Relaxed surfaces of Ba2IrO5 (Pnma)

Miller indices refer to the conventional cell with roughly a = 7.5 Å, b = 5.8 Å, c = 11.7 Å. A slab's termination, or an adsorbate's site, needn't be the most stable one. Unless it was free, the lattice is the bulk crystal's, which may come from another functional.

A (211) slab (32 Ba, 16 Ir and 80 O atoms, net moment 1.2 μB), relaxed in r2SCAN with the first 46 atoms held:
128
Lattice="12.8753 0 0 -5.0191 12.5716 0 0 0 27.796" pbc="T T F"
O 2.456 1.38 11.712
Ba 5.506 12.567 12.198
Ir 7.725 2.104 12.333
O 7.686 3.971 12.316
O 7.692 0.078 12.407
Ba 4.983 4.294 12.403
Ba 1.578 6.139 12.395
O -1.255 6.364 12.407
Ba 8.788 6.589 12.42
Ba 5.382 8.434 12.412
O 2.68 8.757 12.498
Ir 2.641 10.624 12.482
Ba 4.859 0.161 12.617
O 1.248 3.372 13.148
O 7.909 11.348 13.102
O -2.232 11.085 13.161
Ba 11.421 3.557 13.427
Ir -3.797 9.932 13.444
O 9.122 2.041 13.596
O 4.205 10.721 13.665
O 6.438 2.147 13.898
O 6.385 6.117 13.862
O 0.175 8.113 13.892
O -2.51 8.433 13.898
O 7.681 8.753 13.904
O 1.472 10.749 13.934
O 3.651 6.146 14.131
O 3.753 2.254 14.2
Ba 1.454 0.738 14.369
Ir -1.222 6.935 14.352
O 11.627 0.922 14.648
O 10.088 5.782 14.635
O -0.053 5.518 14.693
Ba 8.016 4.134 15.179
Ir 5.216 6.242 15.314
O 5.176 8.11 15.298
Ba 7.892 0.001 15.393
O 5.183 4.217 15.389
Ba 2.474 8.433 15.384
Ba -0.931 10.277 15.376
O -3.764 10.502 15.389
Ba 6.278 10.727 15.401
O 5.19 0.324 15.479
Ir 5.15 2.191 15.463
Ba 2.35 4.3 15.598
O 10.419 2.915 16.084
O 6.666 6.33 8.168
O 0.482 10.016 8.19
O 7.017 10.549 8.245
O 5.279 0.096 8.287
O 3.754 6.54 8.293
O 4.067 10.619 8.361
O -1.101 5.086 8.689
Ir -0.764 11.148 8.701
Ba 1.639 5.038 8.79
O -2.299 10.184 8.876
Ba 8.134 8.298 9.04
Ir 5.585 10.577 9.332
Ba 4.034 2.124 9.441
O 1.233 2.339 9.429
Ir 5.256 6.471 9.427
O 5.426 8.517 9.405
Ba 11.375 2.473 9.479
Ba 2.639 8.654 9.542
O 5.658 12.491 9.464
O 5.209 4.572 9.57
Ba 2.574 12.496 9.594
Ba 7.76 4.327 9.661
O -2.496 7.104 10.06
O 0.34 6.921 10.169
O -1.356 12.161 10.157
Ir -1.26 5.763 10.404
Ba -3.985 11.91 10.512
O 6.795 6.526 10.75
O 8.872 1.975 10.825
O 2.704 3.989 10.948
O 10.225 4.549 10.863
O 4.02 6.661 10.917
O 6.51 10.411 10.914
O 3.883 10.628 10.927
O 0.028 4.313 10.963
O 6.178 2.03 11.077
O 1.203 10.684 11.217
Ir 1.285 2.779 11.359
Ba -1.029 9.035 11.448
O -0.287 1.637 11.625
O -3.738 9.362 11.648
O -1.259 7.529 16.145
O 0.277 2.649 16.161
Ir 11.579 1.507 16.438
Ba 8.908 7.791 16.431
O 6.655 6.178 16.587
O 6.69 2.193 16.762
O 3.717 10.265 16.776
O 7.824 12.554 16.844
O 10.154 0.283 16.883
O 3.961 6.272 16.875
O -2.361 12.333 16.875
O 3.971 2.331 16.985
O 1.311 6.611 16.997
Ba -1.02 4.896 17.27
Ir -3.741 11.117 17.364
O 0.942 10.328 17.536
O 9.169 4.679 17.643
O 7.531 9.966 17.647
O -2.491 9.793 17.72
Ba 5.024 0.139 18.049
Ba 5.302 4.359 18.186
Ba 1.505 1.872 18.301
O 2.116 4.409 18.318
Ba 5.387 8.101 18.269
O 11.646 1.967 18.366
Ba 8.828 2.136 18.42
Ir 2.744 10.346 18.355
Ir 2.302 6.308 18.529
O 2.559 12.218 18.537
Ba -0.529 8.255 18.619
O 2.53 8.435 18.597
O -2.674 6.743 18.67
O -3.835 11.814 19.09
Ba 6.377 11.9 19.069
Ir 8.815 5.525 19.237
O 7.581 6.809 19.318
O 4.295 10.325 19.41
O 7.519 4.13 19.505
O 3.842 6.23 19.459
O 0.901 6.347 19.672
O 9.742 5.018 20.624

A (011) slab (24 Ba, 12 Ir and 60 O atoms, net moment 4 μB), relaxed in r2SCAN with the first 46 atoms held:
96
Lattice="7.348 0 0 0 12.8753 0 0 0 31.101" pbc="T T F"
O 5.2 0.277 12.17
O 5.822 6.715 12.17
O 6.023 3.981 12.35
O 4.999 10.419 12.35
Ba 0.121 1.578 12.811
Ba 3.553 8.016 12.811
O 3.674 5.183 13
O 0 11.621 13
Ba 3.795 2.35 13.19
Ba 7.227 8.788 13.19
O 1.325 6.385 13.65
O 2.349 12.822 13.65
O 1.526 3.651 13.83
O 2.148 10.088 13.83
Ir 2.43 5.216 14.6
Ir 1.244 11.653 14.6
Ba 6.142 5.382 14.682
Ba 4.88 11.82 14.682
O 6.023 2.68 14.995
O 4.999 9.118 14.995
O 0.182 0.175 15.288
O 3.492 6.613 15.288
O 3.674 3.928 15.551
O 0 10.366 15.551
O 3.856 1.244 15.813
O 7.166 7.681 15.813
O 1.325 5.176 16.106
O 2.349 11.614 16.106
Ba 1.206 2.474 16.419
Ba 2.468 8.912 16.419
Ir 4.918 2.641 16.501
Ir 6.104 9.078 16.501
O 5.822 4.205 17.271
O 5.2 10.643 17.271
O 6.023 1.472 17.451
O 4.999 7.909 17.451
Ba 3.553 5.506 17.911
Ba 0.121 11.944 17.911
O 3.674 2.673 18.101
O 0 9.111 18.101
Ba 7.227 6.278 18.29
Ba 3.795 12.716 18.29
O 1.325 3.875 18.751
O 2.349 10.313 18.751
O 1.526 1.141 18.931
O 2.148 7.579 18.931
O 2.714 6.868 7.892
O 7.238 1.016 8.143
Ba 0.345 11.346 8.338
Ba 3.81 4.626 8.35
O 0.939 8.784 8.463
O 2.179 2.743 8.62
O 2.329 12.84 8.911
Ir 2.226 7.747 9.373
Ir 1.18 1.425 9.483
Ba 4.874 1.319 9.614
Ba 5.934 8.055 9.735
O 5.178 11.592 9.846
O 5.961 5.32 9.856
O 3.245 9.098 10.034
O 7.265 2.578 10.299
O 3.604 6.449 10.446
O 0.984 7.266 10.615
O 0.181 12.747 10.581
O 3.914 3.736 10.69
O 7.225 10.098 10.787
O 2.278 1.52 11.103
Ba 1.175 4.69 11.257
Ba 2.628 11.606 11.3
Ir 4.916 5.173 11.407
Ir 6.181 11.576 11.419
Ir 2.507 2.718 19.682
Ir 1.242 9.121 19.694
Ba 6.302 2.687 19.801
Ba 4.849 9.604 19.844
O 5.952 12.773 19.998
O 3.551 4.196 20.314
O 0.24 10.558 20.411
O 3.855 1.547 20.52
O 4.658 7.028 20.486
O 7.278 7.845 20.655
O 3.591 11.716 20.802
O 6.919 5.196 21.067
O 2.287 8.974 21.245
O 1.504 2.702 21.255
Ba 2.26 6.239 21.366
Ba 1.2 0.099 21.487
Ir 4.854 12.869 21.618
Ir 5.9 6.547 21.728
O 6.003 1.454 22.19
O 5.853 11.551 22.481
O 4.613 5.51 22.638
Ba 4.019 2.948 22.763
Ba 0.136 9.668 22.751
O 3.564 0.402 22.958
O 6.388 7.426 23.209

A (111) slab (24 Ba, 12 Ir and 60 O atoms, net moment 1.6 μB), relaxed in r2SCAN with the first 38 atoms held:
96
Lattice="9.29 0 0 3.4781 12.3967 0 0 0 28.4206" pbc="T T F"
Ba 2.705 3.487 12.029
O 1.739 0.815 12.115
Ba 8.208 1.814 12.09
O 8.123 7.014 12.115
Ba 8.038 12.213 12.141
Ba 4.252 10.54 12.202
O 7.398 4.429 12.435
O 10.878 11.631 12.414
Ba 10.944 7.732 12.809
O 9.949 5.205 12.999
O 4.494 7.977 13.405
Ir 8.238 5.644 13.605
O 3.816 5.328 13.667
O 3.565 1.551 13.989
Ba 7.158 8.924 13.985
O 6.047 11.388 14.022
Ir 1.854 0.817 14.139
O 1.014 2.504 14.098
O 0 0 14.21
O 6.384 6.198 14.21
O 11.754 9.893 14.322
Ir 10.914 11.579 14.281
O 6.721 1.009 14.399
Ba 5.61 3.473 14.435
O 9.203 10.846 14.432
Ir 4.53 6.753 14.815
O 8.953 7.069 14.753
O 8.274 4.42 15.016
O 2.819 7.192 15.422
Ba 1.824 4.664 15.611
O 1.89 0.766 16.006
O 5.37 7.968 15.985
Ba 8.516 1.856 16.219
Ba 4.73 0.183 16.28
O 4.645 5.383 16.305
Ba 4.56 10.583 16.331
O 11.029 11.581 16.305
Ba 10.064 8.91 16.392
O 1.714 1.145 8.198
O 10.68 6.076 8.217
O 2.471 8.764 8.194
Ba 7.436 12.172 8.299
Ba 2.759 4.002 8.466
O 4.029 6.634 8.766
Ba 5.223 8.952 8.849
Ir 2.361 7.261 9.324
O 8.062 9.838 9.298
O 7.198 3.067 9.387
O 7.157 7.212 9.552
O 5.971 0.628 9.737
Ba 10.704 10.501 9.855
Ir 1.561 0.948 10.034
Ir 5.676 2.448 10.005
O 5.756 11.542 9.957
O 3.485 1.619 10.073
O 4.747 4.034 10.056
O 9.882 7.895 10.117
O 9.155 0.186 10.171
O 0.955 2.79 10.247
Ba 8.921 5.27 10.161
Ir 8.062 8.496 10.645
O 2.351 5.829 10.672
O 3.265 8.515 10.661
O 6.36 9.003 11.316
Ba 5.234 6.362 11.393
O 5.392 2.267 11.858
O 8.944 9.632 11.873
O 3.77 2.804 16.593
O 7.311 10.065 16.593
Ba 7.35 6.204 16.923
O 6.354 3.447 17.118
O 10.126 6.279 17.549
Ir 4.654 3.972 17.786
O 9.591 3.639 18.188
O 11.812 9.664 18.2
O 3.564 12.31 18.242
O 2.848 4.653 18.276
Ba 3.986 7.329 18.305
O 9.31 10.783 18.257
O 6.912 0.888 18.426
Ba 2.131 1.68 18.438
O 8.234 8.281 18.385
Ir 11.177 11.518 18.36
Ir 7.366 9.989 18.497
O 6.839 11.893 18.554
O 5.684 9.334 18.666
O 5.593 5.248 18.881
Ir 10.408 5.237 19.037
O 4.626 2.688 19.176
Ba 7.294 3.338 19.543
O 2.041 6.532 20.012
Ba 5.182 0.12 20.214
O 9.013 5.271 20.184
Ba 9.991 8.808 20.181
O 11.032 11.355 20.21
O 7.797 10.113 20.361

A (111) slab (24 Ba, 12 Ir and 60 O atoms), relaxed in r2SCAN with the first 38 atoms held:
96
Lattice="9.29 0 0 3.4781 12.3967 0 0 0 28.4206" pbc="T T F"
Ba 2.705 3.487 12.029
O 1.739 0.815 12.115
Ba 8.208 1.814 12.09
O 8.123 7.014 12.115
Ba 8.038 12.213 12.141
Ba 4.252 10.54 12.202
O 7.398 4.429 12.435
O 10.878 11.631 12.414
Ba 10.944 7.732 12.809
O 9.949 5.205 12.999
O 4.494 7.977 13.405
Ir 8.238 5.644 13.605
O 3.816 5.328 13.667
O 3.565 1.551 13.989
Ba 7.158 8.924 13.985
O 6.047 11.388 14.022
Ir 1.854 0.817 14.139
O 1.014 2.504 14.098
O 0 0 14.21
O 6.384 6.198 14.21
O 11.754 9.893 14.322
Ir 10.914 11.579 14.281
O 6.721 1.009 14.399
Ba 5.61 3.473 14.435
O 9.203 10.846 14.432
Ir 4.53 6.753 14.815
O 8.953 7.069 14.753
O 8.274 4.42 15.016
O 2.819 7.192 15.422
Ba 1.824 4.664 15.611
O 1.89 0.766 16.006
O 5.37 7.968 15.985
Ba 8.516 1.856 16.219
Ba 4.73 0.183 16.28
O 4.645 5.383 16.305
Ba 4.56 10.583 16.331
O 11.029 11.581 16.305
Ba 10.064 8.91 16.392
O 1.737 1.069 8.2
O 10.616 6.117 8.204
O 11.725 8.791 8.196
Ba 7.458 12.062 8.253
Ba 2.782 4.125 8.448
O 3.977 6.646 8.718
Ba 5.195 8.916 8.843
Ir 2.316 7.282 9.316
O 8.026 9.778 9.256
O 7.14 7.175 9.551
O 5.908 0.511 9.693
O 7.171 2.912 9.671
Ba 10.67 10.51 9.871
Ir 1.583 0.931 10.03
O 3.553 1.729 9.99
O 4.807 4.091 9.972
O 5.865 11.572 10.024
Ir 5.504 2.359 10.067
O 9.863 7.895 10.136
O 9.217 0.143 10.176
O 0.975 2.764 10.224
Ba 8.87 5.231 10.156
O 2.334 5.81 10.639
Ir 8.037 8.472 10.638
O 3.251 8.505 10.657
O 6.328 8.973 11.295
Ba 5.215 6.345 11.382
O 5.427 2.279 11.904
O 8.895 9.648 11.851
O 3.766 2.805 16.589
O 7.308 10.067 16.578
Ba 7.35 6.205 16.93
O 6.352 3.443 17.112
O 10.124 6.274 17.544
Ir 4.652 3.97 17.785
O 9.589 3.637 18.179
O 11.812 9.665 18.199
O 3.564 12.312 18.24
O 2.848 4.652 18.276
Ba 3.99 7.333 18.313
O 9.312 10.785 18.255
O 6.912 0.887 18.427
Ba 2.132 1.682 18.444
O 8.236 8.283 18.377
Ir 11.178 11.518 18.362
Ir 7.368 9.992 18.488
O 6.841 11.897 18.546
O 5.683 9.334 18.655
O 5.594 5.244 18.879
Ir 10.406 5.235 19.034
O 4.624 2.684 19.174
Ba 7.292 3.331 19.539
O 2.036 6.534 20.008
Ba 5.177 0.111 20.217
O 9.011 5.265 20.181
Ba 9.979 8.805 20.183
O 11.034 11.354 20.211
O 7.793 10.111 20.361

A (110) slab (24 Ba, 12 Ir and 60 O atoms), relaxed in r2SCAN with the first 40 atoms held:
96
Lattice="9.29 0 0 0 11.5526 0 0 0 29.8318" pbc="T T F"
O 2.819 7.141 12.313
O 7.4 10.187 12.396
O 5.37 8.069 12.556
Ba 0.774 9.094 12.594
Ba 5.61 3.318 12.742
O 1.014 2.293 12.779
O 8.274 4.411 12.94
O 3.565 1.365 13.023
Ir 1.854 0.736 13.429
Ba 1.824 4.855 13.406
O 6.721 1.008 13.602
O 0 0 13.792
O 4.645 5.776 13.792
O 2.569 10.544 13.982
Ba 7.466 6.698 14.178
Ir 7.436 10.817 14.155
O 1.016 7.141 14.644
O 5.725 10.187 14.561
Ba 3.679 8.235 14.842
O 8.276 9.26 14.804
Ba 8.516 2.458 14.99
O 3.92 3.484 15.027
O 1.89 1.365 15.188
O 6.471 4.411 15.271
Ba 4.73 0.922 15.654
Ir 4.76 5.041 15.677
O 0.337 4.768 15.85
O 7.551 0 16.04
O 2.906 5.776 16.04
O 5.474 6.785 16.23
Ir 1.052 6.512 16.403
Ba 1.082 10.631 16.426
O 8.631 7.141 16.809
O 3.922 10.187 16.892
O 1.892 8.069 17.052
Ba 6.585 9.094 17.09
Ba 2.132 3.318 17.238
O 6.826 2.293 17.275
O 4.796 4.411 17.436
O 0.087 1.365 17.519
O 6.279 0.94 7.755
O 1.755 9.409 8.047
Ba 4.263 9.157 8.266
O 3.395 0.103 8.835
O 4.319 2.584 8.768
Ir 5.106 0.814 9.024
O 0.77 0.468 9.14
Ba 5.705 4.614 9.148
O 8.1 5.959 9.448
Ir 1.598 10.494 9.536
O 5.775 10.498 9.586
Ba 1.491 6.943 9.861
O 4.511 7.087 10.033
O 0.13 9.415 10.06
Ba 2.368 2.43 10.394
Ba 7.109 8.308 10.468
O 2.796 9.438 10.489
O 7.507 3.464 10.561
O 5.495 1.34 10.728
O 0.773 4.585 10.778
Ba 8.254 0.883 11.167
Ir 8.303 5.084 11.159
O 3.825 4.771 11.295
O 1.62 0.03 11.529
O 6.36 5.742 11.553
O 8.954 6.828 11.827
Ir 4.533 6.494 11.879
Ba 4.62 10.676 12.067
Ba 7.576 4.9 17.765
Ir 7.663 0.718 17.953
O 3.241 1.052 18.005
O 1.286 5.806 18.303
O 5.836 11.518 18.279
O 8.371 10.548 18.537
Ba 3.942 6.659 18.664
Ir 3.893 10.861 18.673
O 6.701 7.117 19.103
O 2.133 10.362 19.054
O 0.109 3.662 19.343
O 4.688 9.24 19.27
Ba 5.087 2.532 19.363
Ba 0.538 8.206 19.437
O 7.685 1.311 19.799
O 2.776 3.639 19.772
Ba 1.415 1.166 19.97
O 6.421 4.722 20.245
Ir 1.308 4.718 20.296
O 4.096 0.183 20.384
O 2.135 6.245 20.692
Ba 6.491 10.39 20.684
Ir 7.09 6.59 20.808
O 8.801 5.879 20.997
O 7.877 8.36 21.064
Ba 7.933 3.38 21.566
O 1.151 3.633 21.784
O 5.917 6.716 22.076

A (011) slab (24 Ba, 12 Ir and 60 O atoms), relaxed in r2SCAN with the first 44 atoms held:
96
Lattice="7.348 0 0 0 12.8753 0 0 0 30.9112" pbc="T T F"
O 5.2 0.277 12.17
O 5.822 6.715 12.17
O 6.023 3.981 12.35
O 4.999 10.419 12.35
Ba 0.121 1.578 12.811
Ba 3.553 8.016 12.811
O 3.674 5.183 13
O 0 11.621 13
Ba 3.795 2.35 13.19
Ba 7.227 8.788 13.19
O 1.325 6.385 13.65
O 2.349 12.822 13.65
O 1.526 3.651 13.83
O 2.148 10.088 13.83
Ir 2.43 5.216 14.6
Ir 1.244 11.653 14.6
Ba 6.142 5.382 14.682
Ba 4.88 11.82 14.682
O 6.023 2.68 14.995
O 4.999 9.118 14.995
O 0.182 0.175 15.288
O 3.492 6.613 15.288
O 3.674 3.928 15.551
O 0 10.366 15.551
O 3.856 1.244 15.813
O 7.166 7.681 15.813
O 1.325 5.176 16.106
O 2.349 11.614 16.106
Ba 1.206 2.474 16.419
Ba 2.468 8.912 16.419
Ir 4.918 2.641 16.501
Ir 6.104 9.078 16.501
O 5.822 4.205 17.271
O 5.2 10.643 17.271
O 6.023 1.472 17.451
O 4.999 7.909 17.451
Ba 3.553 5.506 17.911
Ba 0.121 11.944 17.911
O 3.674 2.673 18.101
O 0 9.111 18.101
Ba 7.227 6.278 18.29
Ba 3.795 12.716 18.29
O 1.325 3.875 18.751
O 2.349 10.313 18.751
O 7.276 1.022 8.219
O 3.745 7.459 8.22
Ba 3.504 4.879 8.351
Ba 0.171 11.318 8.351
O 2.371 2.503 8.478
O 1.301 8.939 8.478
O 1.427 6.257 8.815
O 2.248 12.696 8.816
Ir 1.308 1.388 9.41
Ir 2.364 7.826 9.409
Ba 5.013 1.468 9.664
Ba 6.008 7.906 9.665
O 5.885 5.269 9.853
O 5.138 11.707 9.853
O 0.184 2.665 10.238
O 3.488 9.104 10.236
O 3.537 6.362 10.589
O 0.138 12.799 10.589
O 3.862 3.694 10.703
O 7.16 10.132 10.704
O 2.312 1.319 10.985
O 1.362 7.756 10.984
Ba 1.053 5.014 11.243
Ba 2.621 11.453 11.244
Ir 4.871 5.151 11.411
Ir 6.151 11.588 11.411
O 1.55 1.055 18.91
O 2.124 7.493 18.91
Ir 2.505 2.651 19.678
Ba 6.286 2.919 19.736
Ir 1.169 9.089 19.678
Ba 4.736 9.357 19.736
O 6.323 0.368 20.298
O 3.56 4.135 20.343
O 4.699 6.805 20.299
O 0.114 10.573 20.343
O 3.814 1.349 20.663
O 7.208 7.786 20.663
O 1.431 2.564 21.223
O 2.243 9.002 21.223
Ba 2.22 6.294 21.283
Ba 1.455 12.732 21.283
O 6.943 5.158 21.451
O 4.08 11.595 21.451
Ir 5.217 0.098 21.738
Ir 5.805 6.536 21.739
Ba 3.606 3.215 22.7
O 4.455 5.525 22.652
Ba 0.068 9.653 22.7
O 6.567 11.963 22.652
O 5.183 1.293 23.074
O 5.839 7.73 23.074

A (211) slab (32 Ba, 16 Ir and 80 O atoms), relaxed in r2SCAN with the first 45 atoms held:
128
Lattice="12.8753 0 0 -5.0191 12.5716 0 0 0 27.7659" pbc="T T F"
Ba 2.997 12.41 12.168
Ir 5.216 1.947 12.303
O 5.176 3.815 12.286
Ba 2.474 4.138 12.373
Ba -0.931 5.983 12.365
O 9.111 6.208 12.377
Ba 6.278 6.433 12.39
Ba 2.873 8.277 12.382
O 0.164 12.493 12.377
O 0.17 8.6 12.468
Ir 0.131 10.468 12.452
Ba 2.35 0.005 12.587
O -1.261 3.216 13.118
O 8.134 10.928 13.13
O 5.4 11.192 13.072
Ba 8.912 3.401 13.397
Ir 6.569 9.775 13.414
O 6.613 1.884 13.566
O 1.696 10.565 13.635
O 3.875 5.961 13.832
O 3.928 1.991 13.868
O -2.334 7.957 13.862
O 7.856 8.277 13.868
O 5.172 8.597 13.874
O -1.038 10.593 13.904
O 1.141 5.989 14.101
O 1.244 2.098 14.169
Ba 11.82 0.581 14.339
Ir 9.144 6.779 14.322
O 9.118 0.766 14.618
O 7.579 5.626 14.605
O 10.313 5.362 14.663
Ba 5.506 3.977 15.149
Ir 2.706 6.086 15.284
O 2.667 7.953 15.267
Ba -3.441 10.121 15.346
O 2.68 0.167 15.449
Ir 2.641 2.035 15.433
O 2.673 4.06 15.358
Ba -0.036 8.276 15.354
O 6.601 10.346 15.358
Ba 3.768 10.571 15.371
Ba 0.363 12.416 15.363
Ba -0.16 4.143 15.568
O 7.909 2.759 16.053
O -4.315 11.626 7.109
O 4.229 6.159 8.065
O 1.383 10.392 8.105
O 2.893 0.057 8.209
O 1.308 6.393 8.208
O -2.088 9.947 8.415
Ir -3.362 11.181 8.501
Ba -0.855 4.909 8.734
O 9.277 4.89 8.669
Ir 3.043 10.409 8.839
Ba 5.86 8.169 8.884
O 2.995 8.489 9.016
O 8.17 9.946 9.104
O 3.034 12.24 9.061
Ba 1.603 2.036 9.344
Ir 2.829 6.371 9.311
O 11.646 2.248 9.383
Ba 8.923 2.311 9.429
Ba 0.137 8.545 9.511
O 4.753 10.334 9.531
Ba 0.075 12.285 9.522
Ba 5.314 4.2 9.626
O 2.774 4.494 9.578
O 7.868 6.894 10.025
O -2.164 6.741 10.129
O -3.693 12.045 10.099
Ir 9.12 5.578 10.385
O 4.359 6.543 10.622
Ba 6.607 11.75 10.567
O 6.391 1.795 10.808
O 7.739 4.354 10.846
O 1.603 6.662 10.801
O 0.203 3.907 10.916
O 3.685 1.898 11.047
O 10.397 4.146 10.952
O 1.4 10.471 11.024
O -1.297 10.531 11.181
Ir 11.691 2.646 11.318
Ba -3.513 8.894 11.304
O 0.045 1.291 11.64
O 10.133 1.454 11.555
O 6.612 9.183 11.643
O 10.646 2.475 16.12
O 9.079 7.355 16.117
Ba 6.357 7.677 16.268
Ir 9.05 1.352 16.425
O 4.222 2.084 16.581
O 4.154 6.045 16.555
O 1.436 6.113 16.817
O 1.309 10.019 16.762
O 5.301 12.374 16.812
O 7.636 0.142 16.861
O 1.446 2.173 16.892
O 7.981 12.145 16.876
O -1.208 6.433 16.964
Ba 9.339 4.646 17.264
Ir 6.608 10.937 17.356
O -1.495 10.104 17.452
O 5 9.785 17.592
O 7.827 9.57 17.69
O 6.607 4.495 17.753
Ba 2.567 0.063 18.233
Ba 2.852 7.922 18.201
Ba 11.895 1.672 18.28
O 9.192 1.813 18.327
Ba 2.771 4.029 18.32
O -0.381 4.21 18.268
Ir 0.269 10.123 18.296
O 0.143 11.982 18.38
Ir -0.201 6.106 18.489
Ba -2.913 8.111 18.527
O -0.003 8.22 18.592
Ba 5.909 1.95 18.676
O 7.836 6.436 18.806
Ba 3.797 11.758 19.01
O 6.48 11.613 19.075
Ir 6.243 5.633 19.18
O 3.536 1.938 19.348
O 1.332 6.039 19.423
O 5.152 6.972 19.446
O 1.763 10.103 19.421
O -1.617 6.129 19.62
O 5.525 4.26 20.061

A (310) slab (40 Ba, 20 Ir and 100 O atoms, net moment 0.2 μB), relaxed in r2SCAN with the first 70 atoms held:
160
Lattice="11.5526 0 0 0 18.5686 0 0 0 29.0709" pbc="T T F"
O 4.411 3.183 12.215
O 1.365 12.37 12.173
O 0 0 12.286
O 5.776 9.284 12.286
O 10.187 6.198 12.399
O 7.141 15.386 12.357
O 6.785 4.519 12.572
O 9.26 1.377 12.681
Ba 8.235 10.637 12.737
Ir 6.512 13.692 12.83
Ba 4.855 16.786 12.832
Ba 10.631 13.677 12.865
Ir 0.736 16.771 12.866
Ba 2.458 1.257 12.96
O 3.484 10.517 13.016
O 1.008 7.375 13.125
O 4.411 5.696 13.298
O 1.365 15.077 13.34
O 0 2.61 13.411
O 5.776 11.894 13.411
O 10.187 8.712 13.482
O 7.141 18.093 13.523
O 10.544 16.414 13.696
O 8.069 13.272 13.806
Ba 9.094 3.963 13.862
Ba 6.698 7.003 13.99
Ir 10.817 7.018 13.955
Ba 0.922 10.112 13.956
Ir 5.041 10.097 13.991
O 2.293 3.843 14.141
Ba 3.318 13.152 14.085
O 4.768 0.701 14.25
O 1.365 17.591 14.423
O 0 5.22 14.535
O 4.411 8.403 14.464
O 5.776 14.505 14.535
O 7.141 2.038 14.607
O 10.187 11.419 14.648
O 6.785 9.739 14.821
O 9.26 6.598 14.93
Ba 8.235 15.858 14.986
Ir 6.512 0.344 15.08
Ba 10.631 0.329 15.115
Ir 0.736 3.423 15.116
Ba 4.855 3.438 15.081
Ba 2.458 6.477 15.209
O 3.484 15.738 15.265
O 1.008 12.596 15.374
O 4.411 10.917 15.547
O 1.365 1.729 15.589
O 0 7.83 15.66
O 10.187 13.932 15.731
O 5.776 17.115 15.66
O 7.141 4.744 15.773
O 10.544 3.065 15.946
Ba 9.094 9.184 16.111
O 8.069 18.492 16.055
Ba 6.698 12.223 16.239
Ir 10.817 12.238 16.204
Ba 0.922 15.332 16.206
Ir 5.041 15.317 16.241
Ba 3.318 18.372 16.334
O 2.293 9.063 16.39
O 4.768 5.922 16.499
O 1.365 4.242 16.672
O 4.411 13.623 16.714
O 5.776 1.156 16.785
O 0 10.441 16.785
O 7.141 7.258 16.856
O 10.187 16.639 16.898
O 9.181 14.411 8.151
O 0.405 15.374 8.558
O 3.2 0.111 8.703
O 4.508 16.149 9.054
O 7.986 7.446 9.307
O 9.371 16.739 9.252
Ba 9.137 12.005 9.356
O 0.184 12.523 9.402
Ir 10.383 15.22 9.351
Ba 3.55 2.786 9.62
Ba 6.945 15.245 9.638
Ir 4.562 17.891 9.638
Ba 0.773 18.133 9.666
O 5.375 8.889 9.764
O 2.707 12.106 9.99
O 5.821 3.901 10.131
O 7.934 9.906 10.146
O 10.184 0.993 10.172
Ba 8.052 5.088 10.346
Ir 6.898 8.308 10.511
Ba 2.409 14.648 10.452
O 6.231 17.574 10.505
O 1.361 9.712 10.6
Ir 0.99 11.475 10.615
O 9.527 14.262 10.657
O 3.386 5.234 10.788
Ba 10.345 8.486 10.836
Ba 4.929 11.376 10.801
O 4.398 0.748 10.893
O 1.053 2.182 10.858
O 5.849 6.58 11.061
O 0.005 16.023 11.085
O 10.159 3.526 11.238
O 7.121 12.874 11.201
O 10.644 11.032 11.32
Ir 10.815 1.832 11.675
Ir 5.062 4.863 11.697
Ba 3.564 7.883 11.698
Ba 9.051 17.488 11.728
Ba 6.574 1.726 11.92
O 8.007 7.981 11.947
O 4.782 14.085 11.937
O 2.308 17.189 11.851
Ba 0.998 4.754 11.983
Ba 10.567 5.688 17.106
O 6.79 14.947 17.114
O 3.549 2.475 17.167
Ba 4.906 8.704 17.171
O 9.235 11.818 17.194
Ba 8.059 2.527 17.368
Ir 6.496 5.57 17.377
Ir 0.738 8.611 17.406
Ba 2.463 11.57 17.456
O 1.004 17.859 17.527
O 1.41 6.915 17.822
O 10.218 0.695 17.876
O 11.541 13 17.913
O 4.483 16.121 17.86
O 5.723 3.854 18.011
O 7.176 9.85 18.02
O 10.509 8.226 18.192
Ba 1.078 1.825 18.313
O 8.177 5.207 18.279
O 2.241 14.354 18.282
Ba 6.788 17.63 18.253
O 5.126 11.377 18.504
Ba 9.292 14.469 18.481
Ir 10.788 17.574 18.468
Ir 4.694 2.108 18.564
Ba 3.498 5.284 18.719
O 3.695 0.504 18.916
O 5.729 6.527 18.929
O 1.362 9.438 18.907
O 0.082 15.715 19.054
O 6.242 1.516 19.268
O 9.172 17.079 19.284
Ba 4.558 13.717 19.36
Ba 7.982 7.626 19.493
Ir 6.744 10.832 19.51
Ba 10.767 10.921 19.487
Ir 0.991 13.985 19.631
O 7.142 12.588 19.678
O 3.693 2.963 19.826
Ba 2.271 17.109 19.774
O 1.83 12.353 19.919
O 0.118 18.406 19.927
O 8.388 10.211 20.244
O 10.956 13.471 20.367
O 5.788 9.926 20.658
O 1.954 14.782 20.932
